Relaxed structures: Fm-3m CaF2(110) on Pna21 ZnSiN2(010)

4 cells of CaF2(110) on 3 of ZnSiN2(010), with [001] along [100]; the film is strained by −1.9% and −3.6% in the plane and +2.4% along its normal. The learned potential PET-MAD placed the film on the substrate, for up to three pairs of terminations. DFT then relaxed up to 6 Å on each side of the interface, with the rest of the substrate held and the rest of the film rigid, and the same atoms of each slab alone.

The interface (40 Ca, 80 F, 72 N, 36 Si and 36 Zn atoms), relaxed in r2SCAN+rVV10:
264
Lattice="0 5.2289 0 -15.0559 0 0 0 0 51.2" pbc="T T F"
N -14.305 2.886 6.857
N -9.287 2.886 6.857
N -4.268 2.886 6.857
Zn -10.141 4.562 7.169
Zn -5.123 4.562 7.169
Zn -0.104 4.562 7.169
N -12.053 4.673 7.242
N -7.034 4.673 7.242
N -2.015 4.673 7.242
Si -12.77 3.154 7.341
Si -7.751 3.154 7.341
Si -2.733 3.154 7.341
N -12.053 2.047 8.428
N -7.035 2.047 8.428
N -2.016 2.047 8.428
Zn -10.044 2.131 8.535
Zn -5.026 2.131 8.535
Zn -0.007 2.131 8.535
Si -12.558 0.385 8.599
Si -7.54 0.385 8.599
Si -2.521 0.385 8.599
N -14.292 0.284 8.774
N -9.273 0.284 8.774
N -4.255 0.284 8.774
N -11.782 4.958 10.022
N -6.764 4.958 10.022
N -1.745 4.958 10.022
Zn -12.55 3.071 10.21
Zn -7.531 3.071 10.21
Zn -2.512 3.071 10.21
Si -10.041 4.846 10.184
Si -5.022 4.846 10.184
Si -0.004 4.846 10.184
N -14.583 3.169 10.331
N -9.564 3.169 10.331
N -4.546 3.169 10.331
N -14.578 0.561 11.574
N -9.56 0.561 11.574
N -4.541 0.561 11.574
Zn -12.547 0.439 11.749
Zn -7.528 0.439 11.749
Zn -2.51 0.439 11.749
Si -10.038 2.233 11.73
Si -5.019 2.233 11.73
Si 0 2.233 11.73
N -11.776 2.323 11.897
N -6.757 2.323 11.897
N -1.739 2.323 11.897
N -14.285 2.906 13.131
N -9.267 2.906 13.131
N -4.248 2.906 13.131
Si -12.55 2.994 13.295
Si -7.531 2.994 13.295
Si -2.513 2.994 13.295
Zn -10.037 4.792 13.291
Zn -5.018 4.792 13.291
Zn 0 4.792 13.291
N -12.071 4.665 13.462
N -7.052 4.665 13.462
N -2.033 4.665 13.462
N -12.071 2.051 14.688
N -7.052 2.051 14.688
N -2.033 2.051 14.688
Si -12.55 0.38 14.855
Si -7.531 0.38 14.855
Si -2.513 0.38 14.855
Zn -10.037 2.178 14.859
Zn -5.018 2.178 14.859
Zn 0 2.178 14.859
N -14.285 0.291 15.019
N -9.267 0.291 15.019
N -4.248 0.291 15.019
N -11.776 4.938 16.253
N -6.757 4.938 16.253
N -1.739 4.938 16.253
Zn -12.546 3.051 16.413
Zn -7.528 3.051 16.413
Zn -2.509 3.051 16.413
Si -10.041 4.849 16.417
Si -5.022 4.849 16.417
Si -0.003 4.849 16.417
N -14.58 3.178 16.584
N -9.561 3.178 16.584
N -4.543 3.178 16.584
N -14.58 0.563 17.81
N -9.561 0.563 17.81
N -4.543 0.563 17.81
Zn -12.546 0.436 17.981
Zn -7.528 0.436 17.981
Zn -2.509 0.436 17.981
Si -10.041 2.235 17.977
Si -5.022 2.235 17.977
Si -0.003 2.235 17.977
N -11.776 2.323 18.141
N -6.757 2.323 18.141
N -1.739 2.323 18.141
N -14.278 2.912 19.369
N -9.267 2.9 19.379
N -4.252 2.899 19.385
Si -12.537 2.998 19.546
Si -7.531 2.993 19.543
Si -2.518 3.003 19.541
Zn -10.036 4.787 19.528
Zn -5.02 4.788 19.534
Zn -0.001 4.789 19.52
N -12.068 4.672 19.711
N -7.047 4.665 19.696
N -2.03 4.676 19.707
N -12.07 2.06 20.94
N -7.057 2.054 20.941
N -2.041 2.075 20.947
Zn -0.008 2.148 21.023
Si -12.544 0.387 21.107
Si -7.538 0.377 21.08
Si -2.526 0.396 21.096
Zn -10.025 2.161 21.106
Zn -5.022 2.155 21.117
N -14.292 0.284 21.245
N -9.275 0.262 21.247
N -4.255 0.258 21.261
N -6.751 4.945 22.49
N -11.796 4.969 22.532
N -1.744 4.987 22.51
Si -0.015 4.83 22.635
Zn -12.492 3.085 22.719
Zn -7.53 3.1 22.716
Zn -2.554 3.146 22.715
Si -10.053 4.83 22.673
Si -5.014 4.818 22.692
N -14.524 3.176 22.801
N -4.556 3.141 22.893
N -9.55 3.166 22.853
Si -0.224 2.068 23.842
N -14.622 0.527 24.036
N -9.555 0.533 24.016
N -4.515 0.513 24.046
Zn -7.645 0.734 23.966
Si -10.153 2.122 24.117
Zn -12.655 0.707 24.206
Zn -2.578 0.75 24.184
Si -5.168 2.094 24.165
N -11.771 2.398 24.422
N -1.694 2.502 24.41
N -6.804 2.372 24.457
F -4.488 2.476 25.633
F -9.468 2.595 25.604
F -2.011 0.321 26.25
F -12.993 0.056 26.264
Ca -0.107 4.208 26.264
Ca -7.603 3.727 26.379
Ca -11.503 3.667 26.504
Ca -3.662 4.147 26.691
F -13.581 2.727 26.77
F -9.498 4.835 26.808
F -5.774 4.931 26.763
F -1.799 3.139 27.266
F -7.633 2.301 28.096
F -11.219 2.376 28.329
F -0.041 5.057 28.325
F -4.13 2.636 28.421
Ca -13.238 1.188 28.456
Ca -1.887 1.319 28.523
F -3.762 0.02 28.63
Ca -9.492 0.953 28.557
Ca -5.767 1.072 28.591
F -7.594 4.923 28.647
F -11.456 4.967 28.564
F 0.001 2.314 28.923
F -9.436 2.398 30.423
F -13.12 2.435 30.511
F -5.796 2.418 30.478
F -2.052 2.483 30.512
Ca -11.374 3.758 30.493
Ca -3.836 3.796 30.483
Ca -0.059 3.8 30.495
F -13.265 5.103 30.49
F -9.496 5.054 30.546
F -5.723 5.072 30.534
F -1.913 5.131 30.48
Ca -7.613 3.756 30.55
Ca -13.247 1.162 32.461
Ca -9.483 1.162 32.461
Ca -5.719 1.162 32.461
Ca -1.955 1.162 32.461
F -11.365 2.486 32.46
F -7.601 2.486 32.46
F -3.837 2.486 32.46
F -0.073 2.486 32.46
F -11.365 5.066 32.461
F -7.601 5.066 32.461
F -3.837 5.066 32.461
F -0.073 5.066 32.461
F -13.247 2.452 34.426
F -9.483 2.452 34.426
F -5.719 2.452 34.426
F -1.955 2.452 34.426
Ca -11.365 3.776 34.426
Ca -7.601 3.776 34.426
Ca -3.837 3.776 34.426
Ca -0.073 3.776 34.426
F -13.247 5.1 34.426
F -9.483 5.1 34.426
F -5.719 5.1 34.426
F -1.955 5.1 34.426
Ca -13.247 1.162 36.392
Ca -9.483 1.162 36.392
Ca -5.719 1.162 36.392
Ca -1.955 1.162 36.392
F -11.365 2.486 36.391
F -7.601 2.486 36.391
F -3.837 2.486 36.391
F -0.073 2.486 36.391
F -11.365 5.066 36.392
F -7.601 5.066 36.392
F -3.837 5.066 36.392
F -0.073 5.066 36.392
F -13.247 2.452 38.357
F -9.483 2.452 38.357
F -5.719 2.452 38.357
F -1.955 2.452 38.357
Ca -11.365 3.776 38.357
Ca -7.601 3.776 38.357
Ca -3.837 3.776 38.357
Ca -0.073 3.776 38.357
F -13.247 5.1 38.357
F -9.483 5.1 38.357
F -5.719 5.1 38.357
F -1.955 5.1 38.357
Ca -13.246 1.161 40.303
Ca -9.482 1.161 40.303
Ca -5.718 1.161 40.303
Ca -1.954 1.161 40.303
F -11.364 2.488 40.33
F -7.6 2.488 40.33
F -3.836 2.488 40.33
F -0.072 2.488 40.33
F -11.364 5.063 40.331
F -7.6 5.063 40.331
F -3.836 5.063 40.331
F -0.072 5.063 40.331
F -13.246 2.456 42.265
F -9.482 2.456 42.265
F -5.718 2.456 42.265
F -1.954 2.456 42.265
F -13.246 5.095 42.267
F -9.482 5.095 42.267
F -5.718 5.095 42.267
F -1.954 5.095 42.267
Ca -11.364 3.775 42.357
Ca -7.6 3.775 42.357
Ca -3.836 3.775 42.357
Ca -0.072 3.775 42.357
Ca -13.244 1.16 44.099
Ca -9.48 1.16 44.099
Ca -5.716 1.16 44.099
Ca -1.952 1.16 44.099
F -11.362 2.436 44.271
F -7.598 2.436 44.271
F -3.834 2.436 44.271
F -0.07 2.436 44.271
F -11.362 5.113 44.28
F -7.598 5.113 44.28
F -3.834 5.113 44.28
F -0.07 5.113 44.28

The strained slab of Fm-3m CaF2(110) alone (40 Ca and 80 F atoms), relaxed in r2SCAN+rVV10:
120
Lattice="0 5.2289 0 -15.0559 0 0 0 0 32" pbc="T T F"
F -13.249 2.485 7.156
F -9.486 2.485 7.156
F -5.722 2.486 7.156
F -1.957 2.487 7.157
F -13.249 5.044 7.157
F -9.486 5.044 7.157
F -5.722 5.043 7.158
F -1.957 5.042 7.158
Ca -11.368 3.765 7.315
Ca -7.604 3.764 7.315
Ca -3.84 3.765 7.316
Ca -0.075 3.765 7.316
Ca -13.25 1.151 9.066
Ca -9.486 1.15 9.066
Ca -5.722 1.151 9.066
Ca -1.958 1.151 9.066
F -11.368 2.47 9.153
F -7.604 2.47 9.153
F -3.84 2.47 9.153
F -0.076 2.47 9.153
F -11.368 5.06 9.153
F -7.604 5.06 9.153
F -3.84 5.06 9.153
F -0.076 5.06 9.153
F -13.25 2.44 11.085
F -9.486 2.44 11.085
F -5.722 2.44 11.085
F -1.958 2.439 11.085
Ca -11.368 3.765 11.114
Ca -7.604 3.765 11.114
Ca -3.84 3.765 11.114
Ca -0.076 3.765 11.114
F -13.25 5.091 11.085
F -9.486 5.091 11.085
F -5.722 5.091 11.085
F -1.958 5.091 11.085
Ca -13.251 1.151 13.052
Ca -9.487 1.151 13.052
Ca -5.723 1.151 13.052
Ca -1.959 1.151 13.052
F -11.369 2.475 13.052
F -7.605 2.475 13.052
F -3.841 2.475 13.052
F -0.077 2.475 13.052
F -11.369 5.056 13.052
F -7.605 5.056 13.052
F -3.841 5.056 13.052
F -0.077 5.056 13.052
F -13.251 2.441 15.018
F -9.487 2.441 15.018
F -5.723 2.441 15.018
F -1.959 2.441 15.018
Ca -11.369 3.766 15.018
Ca -7.605 3.766 15.018
Ca -3.841 3.766 15.018
Ca -0.077 3.766 15.018
F -13.251 5.09 15.018
F -9.487 5.09 15.018
F -5.723 5.09 15.018
F -1.959 5.09 15.018
Ca -13.251 1.151 16.983
Ca -9.487 1.151 16.983
Ca -5.723 1.151 16.983
Ca -1.959 1.151 16.983
F -11.369 2.475 16.983
F -7.605 2.475 16.983
F -3.841 2.475 16.983
F -0.077 2.475 16.983
F -11.369 5.056 16.983
F -7.605 5.056 16.983
F -3.841 5.056 16.983
F -0.077 5.056 16.983
F -13.251 2.441 18.949
F -9.487 2.441 18.949
F -5.723 2.441 18.949
F -1.959 2.441 18.949
Ca -11.369 3.766 18.949
Ca -7.605 3.766 18.949
Ca -3.841 3.766 18.949
Ca -0.077 3.766 18.949
F -13.251 5.09 18.948
F -9.487 5.09 18.948
F -5.723 5.09 18.948
F -1.959 5.09 18.948
Ca -13.25 1.151 20.895
Ca -9.486 1.151 20.895
Ca -5.722 1.151 20.895
Ca -1.958 1.151 20.895
F -11.368 2.477 20.922
F -7.604 2.477 20.922
F -3.84 2.477 20.922
F -0.076 2.477 20.922
F -11.367 5.052 20.923
F -7.604 5.052 20.923
F -3.84 5.052 20.923
F -0.076 5.052 20.923
F -13.249 2.445 22.857
F -9.485 2.445 22.857
F -5.721 2.445 22.857
F -1.957 2.445 22.857
Ca -11.368 3.765 22.949
Ca -7.604 3.765 22.949
Ca -3.84 3.765 22.949
Ca -0.076 3.765 22.949
F -13.249 5.084 22.858
F -9.486 5.084 22.858
F -5.721 5.084 22.858
F -1.958 5.084 22.858
Ca -13.248 1.15 24.691
Ca -9.484 1.15 24.691
Ca -5.72 1.15 24.691
Ca -1.956 1.15 24.691
F -11.365 2.426 24.863
F -7.601 2.426 24.863
F -3.837 2.426 24.863
F -0.073 2.426 24.863
F -11.366 5.102 24.872
F -7.602 5.102 24.872
F -3.838 5.102 24.872
F -0.074 5.102 24.872

The interface (40 Ca, 80 F, 72 N, 36 Si and 36 Zn atoms), relaxed in r2SCAN+rVV10:
264
Lattice="0 5.2289 0 -15.0559 0 0 0 0 51.2" pbc="T T F"
N -12.035 2.119 6.865
N -7.016 2.119 6.865
N -1.998 2.119 6.865
Zn -10.158 2.077 7.158
Zn -5.139 2.077 7.158
Zn -0.121 2.077 7.158
N -14.257 0.33 7.264
N -9.238 0.33 7.264
N -4.219 0.33 7.264
Si -12.631 0.675 7.371
Si -7.613 0.675 7.371
Si -2.594 0.675 7.371
Zn -12.557 3.094 8.547
Zn -7.538 3.094 8.547
Zn -2.519 3.094 8.547
N -11.761 4.924 8.456
N -6.742 4.924 8.456
N -1.723 4.924 8.456
Si -15.038 4.845 8.619
Si -10.019 4.845 8.619
Si -5.001 4.845 8.619
N -14.577 3.181 8.794
N -9.558 3.181 8.794
N -4.539 3.181 8.794
N -14.584 0.561 10.035
N -9.565 0.561 10.035
N -4.547 0.561 10.035
Zn -12.547 0.447 10.236
Zn -7.528 0.447 10.236
Zn -2.51 0.447 10.236
Si -10.045 2.239 10.192
Si -5.027 2.239 10.192
Si -0.008 2.239 10.192
N -11.784 2.33 10.339
N -6.765 2.33 10.339
N -1.747 2.33 10.339
N -14.29 2.91 11.59
N -9.271 2.91 11.59
N -4.253 2.91 11.59
Si -12.551 2.994 11.744
Si -7.533 2.994 11.744
Si -2.514 2.994 11.744
Zn -10.038 4.793 11.752
Zn -5.019 4.793 11.752
Zn 0 4.793 11.752
N -12.071 4.665 11.915
N -7.052 4.665 11.915
N -2.033 4.665 11.915
N -12.071 2.051 13.141
N -7.052 2.051 13.141
N -2.033 2.051 13.141
Si -12.55 0.38 13.308
Si -7.531 0.38 13.308
Si -2.513 0.38 13.308
Zn -10.037 2.178 13.312
Zn -5.018 2.178 13.312
Zn 0 2.178 13.312
N -14.285 0.291 13.472
N -9.267 0.291 13.472
N -4.248 0.291 13.472
N -11.776 4.938 14.706
N -6.757 4.938 14.706
N -1.739 4.938 14.706
Zn -12.546 3.051 14.866
Zn -7.528 3.051 14.866
Zn -2.509 3.051 14.866
Si -10.041 4.849 14.87
Si -5.022 4.849 14.87
Si -0.003 4.849 14.87
N -14.58 3.178 15.037
N -9.561 3.178 15.037
N -4.543 3.178 15.037
N -14.58 0.563 16.263
N -9.561 0.563 16.263
N -4.543 0.563 16.263
Zn -12.546 0.436 16.434
Zn -7.528 0.436 16.434
Zn -2.509 0.436 16.434
Si -10.041 2.235 16.43
Si -5.022 2.235 16.43
Si -0.003 2.235 16.43
N -11.776 2.323 16.594
N -6.757 2.323 16.594
N -1.739 2.323 16.594
N -14.285 2.906 17.828
N -9.267 2.906 17.828
N -4.248 2.906 17.828
Si -12.55 2.994 17.992
Si -7.531 2.994 17.992
Si -2.513 2.994 17.992
Zn -10.037 4.792 17.988
Zn -5.018 4.792 17.988
Zn 0 4.792 17.988
N -12.071 4.665 18.16
N -7.052 4.665 18.16
N -2.033 4.665 18.16
N -7.046 2.043 19.382
N -12.07 2.057 19.393
N -2.034 2.056 19.388
Zn -10.044 2.168 19.547
Si -12.545 0.383 19.556
Si -7.532 0.372 19.553
Si -2.51 0.382 19.555
Zn -5.005 2.172 19.564
Zn 0 2.187 19.552
N -14.283 0.306 19.699
N -9.267 0.284 19.717
N -4.248 0.283 19.725
N -11.783 4.949 20.961
N -6.761 4.927 20.954
N -1.731 4.954 20.952
Zn -12.532 3.06 21.13
Zn -7.538 3.05 21.055
Zn -2.498 3.069 21.109
Si -10.053 4.835 21.11
Si -5.02 4.832 21.126
Si -15.052 4.863 21.087
N -14.568 3.19 21.271
N -9.577 3.153 21.272
N -4.537 3.156 21.292
N -9.567 0.539 22.51
N -4.561 0.528 22.535
N -14.559 0.58 22.49
Zn -7.544 0.508 22.67
Zn -2.54 0.509 22.695
Si -15.038 2.246 22.671
Si -10.056 2.201 22.684
Si -4.962 2.207 22.717
Zn -12.525 0.479 22.76
N -6.713 2.32 22.858
N -11.78 2.355 22.92
N -1.707 2.366 22.855
Si -7.635 3.305 23.877
N -9.224 2.868 24.025
Zn -0.224 4.655 23.962
N -14.293 2.937 24.083
N -4.174 2.853 24.095
Si -2.522 3.22 24.128
Si -12.592 3.251 24.18
Zn -10.092 4.636 24.188
Zn -5.124 4.595 24.227
N -12.014 4.801 24.431
N -7.074 4.766 24.376
N -2.093 4.827 24.382
F -1.927 2.488 25.572
F -12.378 2.503 25.697
Ca -14.828 1.48 26.187
F -9.383 4.771 26.269
F -5.118 4.811 26.321
Ca -7.363 0.829 26.442
Ca -3.525 1.085 26.507
Ca -11.121 0.891 26.611
F -5.559 2.132 26.679
F -9.197 2.045 26.834
F -13.237 0.198 26.989
F -1.456 0.355 27.067
F -14.847 2.606 28.038
F -3.387 2.467 28.343
F -11.299 2.365 28.437
Ca -9.204 3.589 28.436
Ca -5.429 3.631 28.398
F -7.324 4.943 28.359
F -3.641 5.099 28.535
F -7.306 2.346 28.606
Ca -13.001 3.877 28.63
Ca -1.663 3.942 28.595
F -11.015 4.99 28.564
F -14.846 5.001 28.959
F -1.632 2.53 30.436
Ca -7.317 1.118 30.471
Ca -11.065 1.152 30.481
Ca -3.584 1.168 30.463
F -13.033 2.512 30.475
F -9.24 2.461 30.469
F -5.396 2.479 30.453
F -9.176 5.029 30.461
F -5.464 5.038 30.461
Ca -14.861 1.174 30.579
F -12.898 5.107 30.579
F -1.754 5.117 30.579
F -14.852 2.451 32.455
F -11.088 2.451 32.455
F -7.324 2.451 32.455
F -3.56 2.451 32.455
Ca -12.97 3.776 32.455
Ca -9.206 3.776 32.455
Ca -5.442 3.776 32.455
Ca -1.678 3.776 32.455
F -14.852 5.099 32.454
F -11.088 5.099 32.454
F -7.324 5.099 32.454
F -3.56 5.099 32.454
Ca -14.852 1.161 34.42
Ca -11.088 1.161 34.42
Ca -7.324 1.161 34.42
Ca -3.56 1.161 34.42
F -12.97 2.485 34.42
F -9.206 2.485 34.42
F -5.442 2.485 34.42
F -1.678 2.485 34.42
F -12.97 5.066 34.42
F -9.206 5.066 34.42
F -5.442 5.066 34.42
F -1.678 5.066 34.42
F -14.852 2.451 36.386
F -11.088 2.451 36.386
F -7.324 2.451 36.386
F -3.56 2.451 36.386
Ca -12.97 3.776 36.386
Ca -9.206 3.776 36.386
Ca -5.442 3.776 36.386
Ca -1.678 3.776 36.386
F -14.852 5.099 36.385
F -11.088 5.099 36.385
F -7.324 5.099 36.385
F -3.56 5.099 36.385
Ca -14.852 1.161 38.351
Ca -11.088 1.161 38.351
Ca -7.324 1.161 38.351
Ca -3.56 1.161 38.351
F -12.97 2.485 38.351
F -9.206 2.485 38.351
F -5.442 2.485 38.351
F -1.678 2.485 38.351
F -12.97 5.066 38.351
F -9.206 5.066 38.351
F -5.442 5.066 38.351
F -1.678 5.066 38.351
F -14.851 2.448 40.325
F -11.086 2.448 40.325
F -7.322 2.448 40.325
F -3.558 2.448 40.325
Ca -12.969 3.775 40.297
Ca -9.205 3.775 40.297
Ca -5.441 3.775 40.297
Ca -1.677 3.775 40.297
F -14.851 5.102 40.324
F -11.087 5.102 40.324
F -7.323 5.102 40.324
F -3.559 5.102 40.324
F -12.968 2.48 42.261
F -9.204 2.48 42.261
F -5.44 2.48 42.261
F -1.676 2.48 42.261
F -12.968 5.07 42.259
F -9.204 5.07 42.259
F -5.44 5.07 42.259
F -1.676 5.07 42.259
Ca -14.851 1.16 42.351
Ca -11.087 1.16 42.351
Ca -7.323 1.16 42.351
Ca -3.559 1.16 42.351
Ca -12.967 3.774 44.093
Ca -9.203 3.774 44.093
Ca -5.439 3.774 44.093
Ca -1.675 3.774 44.093
F -14.849 2.498 44.274
F -11.085 2.498 44.274
F -7.321 2.498 44.274
F -3.557 2.498 44.274
F -14.848 5.05 44.265
F -11.084 5.05 44.265
F -7.32 5.05 44.265
F -3.556 5.05 44.265
